Relaxed structures from a DFT study of interstitial N at the coincidence interface of tetragonal MoSi2(110) with bcc Ta(110)

They can include metastable forms and reference structures, such as a clean host or a free molecule. Learned potentials proposed many of the starting structures, and made any amorphous part.

A periodic cell (Mo36NSi72Ta56), relaxed in r2SCAN with the first 32 atoms held:
165
Lattice="-4.5389 7.8367 0 -9.0132 -7.8367 0 0 0 23.0665" pbc="T T T"
Ta -7.262 -4.161 19.727
Ta -6.916 -1.426 19.727
Ta -9.531 -0.243 19.727
Ta -9.186 2.493 19.727
Ta -10.165 -5.786 19.816
Ta -9.807 -2.971 19.803
Ta -4.37 -2.616 19.803
Ta -12.435 -1.868 19.816
Ta -1.448 -0.834 19.837
Ta -4.012 0.199 19.816
Ta -12.077 0.948 19.803
Ta -6.64 1.302 19.803
Ta -3.717 3.084 19.837
Ta -6.282 4.118 19.816
Si -9.293 -4.247 22.044
Si -4.885 -1.34 22.044
Si -11.562 -0.328 22.044
Si -7.155 2.578 22.044
Si -7.066 -5.446 22.104
Si -4.842 -4.059 22.104
Mo -7.089 -2.794 22.148
Si -9.336 -1.528 22.104
Si -7.111 -0.141 22.104
Si -2.608 -0.109 22.122
Mo -9.358 1.125 22.148
Si -2.557 2.359 22.122
Si -4.878 3.809 22.122
Si -4.826 6.277 22.122
Mo -9.31 -6.772 22.207
Mo -11.579 -2.854 22.207
Mo -4.868 1.185 22.207
Mo -7.137 5.104 22.207
Si -8.189 -6.071 1.312
Mo -10.443 -4.761 1.323
Mo -5.939 -4.745 1.289
Si -8.192 -3.456 1.294
Si -10.458 -2.152 1.314
Si -5.957 -2.114 1.29
Mo -12.712 -0.844 1.322
Mo -8.209 -0.826 1.29
Mo -3.704 -0.808 1.322
Si -10.461 0.461 1.293
Si -5.959 0.499 1.317
Si -1.436 0.482 1.328
Si -8.225 1.803 1.289
Si -3.698 1.785 1.326
Mo -5.972 3.11 1.321
Si -8.228 4.418 1.315
Si -3.705 4.401 1.329
Si -5.967 5.703 1.325
Mo -9.304 -6.697 3.579
Si -7.04 -5.384 3.566
Si -9.323 -4.091 3.571
Si -4.81 -4.091 3.559
Mo -11.572 -2.778 3.582
Mo -7.06 -2.779 3.567
Si -9.308 -1.466 3.57
Si -4.799 -1.465 3.57
Si -11.591 -0.173 3.57
Si -7.083 -0.174 3.566
Si -2.562 -0.172 3.571
Mo -9.33 1.14 3.566
Mo -4.816 1.142 3.578
Si -7.067 2.453 3.568
Si -2.544 2.455 3.576
Si -4.83 3.747 3.572
Mo -7.085 5.061 3.577
Si -4.813 6.372 3.577
Si -8.179 -6.046 5.831
Mo -10.424 -4.729 5.837
Mo -5.91 -4.73 5.824
Si -8.162 -3.417 5.834
Si -10.445 -2.125 5.842
Si -5.934 -2.125 5.831
Mo -12.695 -0.813 5.835
Mo -8.182 -0.816 5.834
Mo -3.666 -0.81 5.826
Si -10.429 0.496 5.832
Si -5.919 0.5 5.832
Si -1.396 0.502 5.833
Si -8.199 1.792 5.824
Si -3.682 1.796 5.834
Mo -5.934 3.11 5.825
Si -8.185 4.421 5.828
Si -3.662 4.423 5.842
Si -5.949 5.714 5.835
Mo -9.272 -6.694 8.097
Si -6.989 -5.386 8.053
Si -9.284 -4.085 8.105
Si -4.768 -4.05 8.088
Mo -11.541 -2.768 8.112
Mo -7.033 -2.771 8.108
Si -9.282 -1.477 8.123
Si -4.782 -1.442 8.079
Si -11.553 -0.174 8.108
Si -7.046 -0.142 8.102
Si -2.532 -0.146 8.082
Mo -9.288 1.145 8.088
Mo -4.8 1.174 8.078
Si -7.047 2.475 8.076
Si -2.533 2.464 8.099
Si -4.797 3.772 8.079
Mo -7.066 5.095 8.082
Si -4.801 6.388 8.109
Si -8.058 -6.041 10.257
Mo -10.395 -4.764 10.294
Mo -5.857 -4.734 10.273
Si -5.875 -2.084 10.334
Mo -12.672 -0.816 10.31
Mo -8.144 -0.829 10.322
Mo -3.683 -0.74 10.256
Si -8.136 1.842 10.343
Mo -5.94 3.174 10.252
Si -8.076 -3.481 10.44
Si -10.302 0.49 10.357
Si -1.42 0.458 10.383
Si -5.959 0.636 10.41
Si -3.715 1.906 10.369
Si -3.658 4.394 10.354
Si -8.22 4.565 10.411
Si -5.98 5.828 10.403
Si -10.383 -2.235 10.457
N -12.426 0.825 11.848
Ta -4.922 4.928 12.647
Ta -8.775 -5.071 12.724
Ta -5.947 -3.385 12.693
Ta -2.976 -1.801 12.669
Ta -11.069 -0.969 12.667
Ta -5.603 -0.671 12.655
Ta -8.153 0.534 12.72
Ta -2.661 1.094 12.653
Ta -5.224 2.121 12.662
Ta -7.876 3.261 12.654
Ta -2.325 3.96 12.686
Ta -8.554 -2.233 12.755
Ta -10.691 1.733 12.829
Ta -0.278 -0.13 12.918
Ta -7.322 -4.217 15.09
Ta -9.893 -3.094 15.08
Ta -4.413 -2.542 15.082
Ta -6.999 -1.419 15.067
Ta -9.592 -0.291 15.08
Ta -4.106 0.248 15.065
Ta -6.668 1.366 15.092
Ta -1.211 1.935 15.083
Ta -9.237 2.511 15.098
Ta -3.773 3.051 15.093
Ta -6.361 4.141 15.06
Ta -3.485 5.846 15.069
Ta -1.564 -0.91 15.194
Ta -12.176 0.828 15.208
Ta -8.735 -5.035 17.405
Ta -5.821 -3.366 17.387
Ta -8.43 -2.25 17.384
Ta -2.93 -1.705 17.443
Ta -11.008 -1.115 17.398
Ta -5.509 -0.583 17.385
Ta -8.083 0.543 17.391
Ta -2.62 1.121 17.413
Ta -10.68 1.675 17.414
Ta -5.186 2.212 17.431
Ta -7.771 3.329 17.385
Ta -2.312 3.924 17.42
Ta -4.885 5.013 17.413
Ta -0.051 -0.01 17.476

A slab (Mo36NSi72Ta56), relaxed in r2SCAN with the first 32 atoms held:
165
Lattice="-4.5389 7.8367 0 -9.0132 -7.8367 0 0 0 33.63" pbc="T T F"
Ta -7.262 -4.16 13.429
Ta -6.917 -1.425 13.429
Ta -9.532 -0.241 13.429
Ta -9.186 2.494 13.429
Ta -10.166 -5.785 13.518
Ta -9.808 -2.969 13.505
Ta -4.371 -2.615 13.505
Ta -12.436 -1.866 13.518
Ta -1.448 -0.833 13.539
Ta -4.013 0.201 13.518
Ta -12.078 0.949 13.505
Ta -6.64 1.304 13.505
Ta -3.718 3.086 13.539
Ta -6.283 4.119 13.518
Si -9.293 -4.246 15.746
Si -4.886 -1.339 15.746
Si -11.563 -0.327 15.746
Si -7.155 2.58 15.746
Si -7.067 -5.445 15.807
Si -4.843 -4.058 15.807
Mo -7.089 -2.792 15.85
Si -9.337 -1.526 15.807
Si -7.112 -0.139 15.807
Si -2.609 -0.108 15.824
Mo -9.359 1.126 15.85
Si -2.557 2.36 15.824
Si -4.878 3.811 15.824
Si -4.827 6.279 15.824
Mo -9.31 -6.771 15.909
Mo -11.58 -2.852 15.909
Mo -4.868 1.186 15.909
Mo -7.138 5.105 15.909
N -6.934 -1.393 6.193
Ta -8.669 -2.398 6.43
Ta -5.202 -0.386 6.444
Ta -10.643 1.689 6.437
Ta -7.765 3.363 6.445
Ta -8.726 -5.133 6.482
Ta -5.84 -3.29 6.498
Ta -2.811 -1.697 6.49
Ta -11.059 -1.089 6.493
Ta -8.029 0.501 6.497
Ta -2.572 1.126 6.506
Ta -5.143 2.349 6.478
Ta -2.287 3.915 6.494
Ta -4.859 5.052 6.518
Ta -4.537 7.828 6.508
Ta -7.269 -4.192 8.728
Ta -4.346 -2.498 8.735
Ta -6.933 -1.394 8.681
Ta -9.521 -0.289 8.73
Ta -6.597 1.407 8.734
Ta -9.204 2.524 8.686
Ta -9.886 -3.103 8.826
Ta -1.439 -0.836 8.827
Ta -3.986 0.316 8.836
Ta -12.087 0.852 8.773
Ta -1.138 1.953 8.81
Ta -3.717 3.097 8.811
Ta -6.323 4.198 8.782
Ta -3.417 5.886 8.825
Ta -8.691 -5.012 11.099
Ta -5.789 -3.342 11.07
Ta -8.387 -2.229 11.085
Ta -2.888 -1.698 11.139
Ta -10.971 -1.088 11.101
Ta -5.484 -0.576 11.086
Ta -8.046 0.558 11.069
Ta -2.584 1.123 11.132
Ta -10.648 1.687 11.078
Ta -5.164 2.23 11.135
Ta -7.76 3.339 11.079
Ta -4.86 5.044 11.132
Ta -0.014 0.021 11.152
Ta -2.29 3.943 11.15
Si -8.206 -6.076 18.087
Mo -10.46 -4.768 18.095
Mo -5.955 -4.75 18.062
Si -8.209 -3.462 18.064
Si -10.475 -2.158 18.088
Si -5.971 -2.12 18.064
Mo -12.73 -0.849 18.095
Mo -8.224 -0.832 18.062
Mo -3.719 -0.815 18.095
Si -10.478 0.456 18.064
Si -5.974 0.494 18.087
Si -1.452 0.476 18.1
Si -8.24 1.798 18.064
Si -3.714 1.778 18.1
Mo -5.989 3.104 18.095
Si -8.243 4.412 18.087
Si -3.721 4.394 18.1
Si -5.984 5.697 18.1
Si -7.071 -5.396 20.343
Si -9.352 -4.102 20.347
Si -4.839 -4.103 20.342
Mo -7.09 -2.79 20.34
Si -9.341 -1.478 20.343
Si -4.828 -1.479 20.348
Si -11.621 -0.184 20.348
Si -7.109 -0.185 20.343
Mo -9.359 1.128 20.34
Si -7.098 2.439 20.348
Mo -9.335 -6.709 20.354
Mo -11.604 -2.791 20.353
Si -2.591 -0.184 20.352
Mo -4.845 1.128 20.353
Si -2.576 2.44 20.352
Si -4.86 3.734 20.352
Mo -7.115 5.047 20.353
Si -4.845 6.359 20.352
Si -8.217 -6.06 22.613
Mo -10.471 -4.748 22.608
Mo -5.955 -4.749 22.605
Si -8.208 -3.437 22.609
Si -10.486 -2.141 22.613
Si -5.972 -2.142 22.609
Mo -12.741 -0.83 22.608
Mo -8.225 -0.831 22.605
Mo -3.709 -0.831 22.608
Si -10.478 0.481 22.609
Si -5.963 0.48 22.613
Si -1.444 0.48 22.615
Si -8.241 1.776 22.609
Si -3.723 1.777 22.615
Mo -5.978 3.087 22.608
Si -8.233 4.398 22.613
Si -3.714 4.399 22.615
Si -5.992 5.695 22.615
Mo -9.338 -6.707 24.855
Si -7.067 -5.392 24.893
Si -9.361 -4.105 24.894
Si -4.844 -4.105 24.893
Mo -11.607 -2.789 24.855
Mo -7.09 -2.789 24.852
Si -9.336 -1.474 24.893
Si -4.82 -1.474 24.894
Si -11.63 -0.187 24.894
Si -7.114 -0.187 24.893
Si -2.596 -0.187 24.896
Mo -9.36 1.129 24.852
Mo -4.843 1.129 24.855
Si -7.089 2.444 24.894
Si -2.571 2.445 24.896
Si -4.866 3.731 24.896
Mo -7.112 5.047 24.855
Si -4.84 6.363 24.896
Mo -10.472 -4.748 27.046
Mo -5.956 -4.748 27.045
Mo -12.742 -0.829 27.046
Mo -8.225 -0.83 27.045
Mo -3.708 -0.83 27.046
Mo -5.977 3.088 27.046
Si -8.235 -6.076 27.13
Si -8.193 -3.42 27.128
Si -10.504 -2.158 27.13
Si -5.988 -2.158 27.128
Si -10.462 0.498 27.128
Si -5.946 0.498 27.13
Si -1.427 0.498 27.13
Si -8.257 1.76 27.128
Si -3.74 1.76 27.13
Si -8.215 4.416 27.13
Si -3.697 4.417 27.13
Si -6.009 5.678 27.131

A slab (Mo36NSi72Ta56), relaxed in r2SCAN with the first 32 atoms held:
165
Lattice="-4.5389 7.8367 0 -9.0132 -7.8367 0 0 0 33.63" pbc="T T F"
Ta -7.262 -4.16 13.429
Ta -6.917 -1.425 13.429
Ta -9.532 -0.241 13.429
Ta -9.186 2.494 13.429
Ta -10.166 -5.785 13.518
Ta -9.808 -2.969 13.505
Ta -4.371 -2.615 13.505
Ta -12.436 -1.866 13.518
Ta -1.448 -0.833 13.539
Ta -4.013 0.201 13.518
Ta -12.078 0.949 13.505
Ta -6.64 1.304 13.505
Ta -3.718 3.086 13.539
Ta -6.283 4.119 13.518
Si -9.293 -4.246 15.746
Si -4.886 -1.339 15.746
Si -11.563 -0.327 15.746
Si -7.155 2.58 15.746
Si -7.067 -5.445 15.807
Si -4.843 -4.058 15.807
Mo -7.089 -2.792 15.85
Si -9.337 -1.526 15.807
Si -7.112 -0.139 15.807
Si -2.609 -0.108 15.824
Mo -9.359 1.126 15.85
Si -2.557 2.36 15.824
Si -4.878 3.811 15.824
Si -4.827 6.279 15.824
Mo -9.31 -6.771 15.909
Mo -11.58 -2.852 15.909
Mo -4.868 1.186 15.909
Mo -7.138 5.105 15.909
Ta -8.697 -5.038 6.498
Ta -5.797 -3.349 6.491
Ta -8.381 -2.234 6.491
Ta -2.896 -1.663 6.495
Ta -10.966 -1.12 6.498
Ta -5.482 -0.544 6.499
Ta -8.067 0.569 6.491
Ta -2.583 1.127 6.505
Ta -10.651 1.685 6.491
Ta -5.165 2.255 6.495
Ta -7.751 3.374 6.498
Ta -2.269 3.917 6.495
Ta -4.852 5.045 6.505
Ta -4.539 7.835 6.495
Ta -10.146 -5.873 8.775
Ta -7.247 -4.19 8.76
Ta -9.833 -3.074 8.764
Ta -4.345 -2.509 8.764
Ta -12.416 -1.955 8.774
Ta -6.932 -1.393 8.76
Ta -1.448 -0.832 8.776
Ta -9.516 -0.272 8.76
Ta -4.033 0.29 8.775
Ta -12.103 0.844 8.764
Ta -6.615 1.41 8.764
Ta -9.201 2.526 8.76
Ta -3.717 3.086 8.776
Ta -6.302 4.209 8.774
Ta -8.708 -5.014 11.094
Ta -5.781 -3.348 11.097
Ta -8.398 -2.235 11.097
Ta -2.878 -1.686 11.132
Ta -10.978 -1.096 11.094
Ta -5.471 -0.569 11.094
Ta -0.019 0.021 11.132
Ta -8.05 0.57 11.097
Ta -2.583 1.127 11.113
Ta -10.668 1.683 11.097
Ta -5.147 2.232 11.132
Ta -7.74 3.349 11.094
Ta -2.288 3.94 11.132
Ta -4.852 5.045 11.113
Si -8.206 -6.077 18.088
Mo -10.46 -4.768 18.095
Mo -5.955 -4.751 18.063
Si -8.208 -3.463 18.063
Si -10.475 -2.158 18.087
Si -5.97 -2.121 18.063
Mo -12.73 -0.85 18.096
Mo -8.224 -0.833 18.062
Mo -3.718 -0.815 18.096
Si -10.478 0.455 18.063
Si -5.973 0.493 18.087
Si -1.451 0.476 18.1
Si -8.24 1.797 18.063
Si -3.714 1.778 18.1
Mo -5.988 3.103 18.095
Si -8.242 4.411 18.088
Si -3.721 4.394 18.1
Si -5.983 5.696 18.1
Si -7.07 -5.397 20.343
Si -9.35 -4.103 20.346
Si -4.838 -4.104 20.343
Mo -7.088 -2.791 20.34
Si -9.34 -1.479 20.341
Si -4.826 -1.48 20.348
Si -11.621 -0.185 20.348
Si -7.107 -0.186 20.341
Mo -9.359 1.126 20.34
Si -7.096 2.438 20.346
Mo -9.334 -6.71 20.354
Mo -11.604 -2.792 20.355
Si -2.588 -0.186 20.352
Mo -4.843 1.127 20.355
Si -2.574 2.439 20.351
Si -4.859 3.732 20.351
Mo -7.113 5.045 20.355
Si -4.845 6.358 20.352
Si -8.218 -6.061 22.615
Mo -10.468 -4.751 22.607
Mo -5.954 -4.751 22.606
Si -8.206 -3.438 22.605
Si -10.485 -2.141 22.612
Si -5.968 -2.144 22.607
Mo -12.744 -0.828 22.612
Mo -8.223 -0.832 22.601
Mo -3.702 -0.836 22.613
Si -10.478 0.48 22.607
Si -5.961 0.476 22.612
Si -1.441 0.481 22.621
Si -8.24 1.774 22.605
Si -3.72 1.773 22.613
Mo -5.978 3.087 22.607
Si -8.228 4.396 22.615
Si -3.713 4.399 22.613
Si -5.992 5.691 22.621
Mo -11.605 -2.782 24.848
Mo -7.084 -2.788 24.845
Mo -9.362 1.123 24.845
Mo -4.84 1.118 24.848
Mo -9.343 -6.703 24.877
Si -7.072 -5.391 24.895
Si -9.357 -4.095 24.884
Si -4.835 -4.11 24.895
Si -9.333 -1.476 24.89
Si -4.817 -1.481 24.893
Si -11.629 -0.183 24.893
Si -7.112 -0.189 24.89
Si -2.594 -0.182 24.899
Si -7.088 2.43 24.884
Si -2.576 2.453 24.889
Si -4.857 3.719 24.889
Mo -7.103 5.038 24.877
Si -4.838 6.354 24.899
Mo -5.953 -4.751 27.036
Mo -10.465 -4.696 27.033
Mo -12.779 -0.843 27.047
Mo -8.223 -0.832 27.046
Mo -3.666 -0.822 27.048
Mo -5.981 3.032 27.033
Si -8.181 -3.439 27.114
Si -10.529 -2.09 27.12
Si -5.974 -2.137 27.107
Si -5.916 0.425 27.12
Si -10.471 0.473 27.107
Si -8.265 1.774 27.114
Si -3.756 1.785 27.139
Si -3.676 4.387 27.139
Si -8.235 -6.027 27.183
Si -1.474 0.708 27.161
Si -8.211 4.363 27.183
Si -5.958 5.464 27.162
N -1.446 -0.832 27.956

A slab (Mo36NSi72Ta56), relaxed in r2SCAN with the first 32 atoms held:
165
Lattice="-4.5389 7.8367 0 -9.0132 -7.8367 0 0 0 33.63" pbc="T T F"
Ta -7.262 -4.16 13.429
Ta -6.917 -1.425 13.429
Ta -9.532 -0.241 13.429
Ta -9.186 2.494 13.429
Ta -10.166 -5.785 13.518
Ta -9.808 -2.969 13.505
Ta -4.371 -2.615 13.505
Ta -12.436 -1.866 13.518
Ta -1.448 -0.833 13.539
Ta -4.013 0.201 13.518
Ta -12.078 0.949 13.505
Ta -6.64 1.304 13.505
Ta -3.718 3.086 13.539
Ta -6.283 4.119 13.518
Si -9.293 -4.246 15.746
Si -4.886 -1.339 15.746
Si -11.563 -0.327 15.746
Si -7.155 2.58 15.746
Si -7.067 -5.445 15.807
Si -4.843 -4.058 15.807
Mo -7.089 -2.792 15.85
Si -9.337 -1.526 15.807
Si -7.112 -0.139 15.807
Si -2.609 -0.108 15.824
Mo -9.359 1.126 15.85
Si -2.557 2.36 15.824
Si -4.878 3.811 15.824
Si -4.827 6.279 15.824
Mo -9.31 -6.771 15.909
Mo -11.58 -2.852 15.909
Mo -4.868 1.186 15.909
Mo -7.138 5.105 15.909
N -3.718 3.086 6.199
Ta -10.996 -3.749 6.425
Ta -2.879 -1.661 6.44
Ta -0.017 -0.004 6.44
Ta -5.453 2.084 6.425
Ta -8.612 -5.067 6.49
Ta -5.793 -3.361 6.5
Ta -8.369 -2.234 6.489
Ta -10.947 -1.02 6.482
Ta -5.502 -0.646 6.482
Ta -8.079 0.569 6.489
Ta -2.625 1.193 6.51
Ta -10.656 1.695 6.5
Ta -7.837 3.402 6.491
Ta -4.81 4.979 6.51
Ta -10.146 -5.859 8.743
Ta -12.396 -1.956 8.742
Ta -1.448 -0.833 8.701
Ta -4.053 0.29 8.742
Ta -3.718 3.086 8.698
Ta -6.303 4.193 8.743
Ta -7.236 -4.194 8.806
Ta -9.785 -3.047 8.822
Ta -4.325 -2.5 8.769
Ta -6.936 -1.404 8.791
Ta -9.513 -0.261 8.791
Ta -12.124 0.835 8.769
Ta -6.664 1.381 8.821
Ta -9.213 2.529 8.806
Ta -8.715 -5.027 11.099
Ta -5.775 -3.35 11.114
Ta -8.394 -2.239 11.111
Ta -2.858 -1.676 11.115
Ta -10.991 -1.096 11.095
Ta -5.458 -0.57 11.094
Ta -0.039 0.011 11.115
Ta -8.055 0.574 11.111
Ta -2.592 1.136 11.087
Ta -10.674 1.684 11.114
Ta -5.142 2.235 11.121
Ta -7.734 3.362 11.099
Ta -2.293 3.937 11.122
Ta -4.844 5.035 11.086
Si -8.206 -6.076 18.088
Mo -10.46 -4.769 18.095
Mo -5.955 -4.751 18.063
Si -8.208 -3.463 18.063
Si -10.475 -2.158 18.087
Si -5.971 -2.121 18.064
Mo -12.73 -0.85 18.095
Mo -8.224 -0.833 18.062
Mo -3.719 -0.815 18.095
Si -10.478 0.456 18.064
Si -5.974 0.493 18.087
Si -1.452 0.476 18.1
Si -8.24 1.798 18.063
Si -3.714 1.778 18.1
Mo -5.988 3.103 18.095
Si -8.243 4.411 18.087
Si -3.721 4.394 18.1
Si -5.983 5.696 18.1
Si -7.071 -5.397 20.343
Si -9.351 -4.103 20.348
Si -4.839 -4.104 20.343
Mo -7.09 -2.792 20.34
Si -9.34 -1.479 20.343
Si -4.828 -1.48 20.348
Si -11.621 -0.185 20.348
Si -7.108 -0.186 20.342
Mo -9.359 1.127 20.34
Si -7.098 2.438 20.348
Mo -9.334 -6.71 20.354
Mo -11.604 -2.792 20.353
Si -2.591 -0.186 20.352
Mo -4.845 1.127 20.353
Si -2.576 2.439 20.352
Si -4.86 3.733 20.352
Mo -7.114 5.045 20.354
Si -4.845 6.358 20.352
Si -8.216 -6.062 22.613
Mo -10.471 -4.75 22.608
Mo -5.955 -4.751 22.605
Si -8.208 -3.439 22.609
Si -10.486 -2.143 22.613
Si -5.971 -2.144 22.609
Mo -12.74 -0.832 22.608
Mo -8.224 -0.833 22.605
Mo -3.708 -0.833 22.608
Si -10.477 0.479 22.609
Si -5.963 0.478 22.613
Si -1.444 0.478 22.615
Si -8.241 1.774 22.609
Si -3.722 1.775 22.615
Mo -5.978 3.085 22.608
Si -8.232 4.396 22.613
Si -3.713 4.397 22.615
Si -5.992 5.693 22.615
Mo -9.337 -6.71 24.855
Si -7.066 -5.394 24.893
Si -9.36 -4.107 24.895
Si -4.844 -4.108 24.893
Mo -11.607 -2.791 24.855
Mo -7.09 -2.792 24.852
Si -9.336 -1.476 24.893
Si -4.819 -1.476 24.895
Si -11.629 -0.189 24.895
Si -7.113 -0.189 24.893
Si -2.596 -0.189 24.896
Mo -9.359 1.127 24.852
Mo -4.842 1.126 24.855
Si -7.089 2.442 24.895
Si -2.57 2.443 24.896
Si -4.865 3.729 24.896
Mo -7.112 5.045 24.855
Si -4.84 6.361 24.896
Mo -10.472 -4.75 27.047
Mo -5.955 -4.751 27.045
Mo -12.741 -0.832 27.047
Mo -8.224 -0.832 27.045
Mo -3.708 -0.833 27.047
Mo -5.977 3.085 27.047
Si -8.234 -6.078 27.13
Si -8.192 -3.423 27.128
Si -10.504 -2.16 27.13
Si -5.987 -2.16 27.128
Si -10.461 0.496 27.128
Si -5.945 0.495 27.13
Si -1.427 0.496 27.13
Si -8.257 1.758 27.128
Si -3.739 1.758 27.13
Si -8.214 4.413 27.13
Si -3.696 4.414 27.13
Si -6.009 5.676 27.13
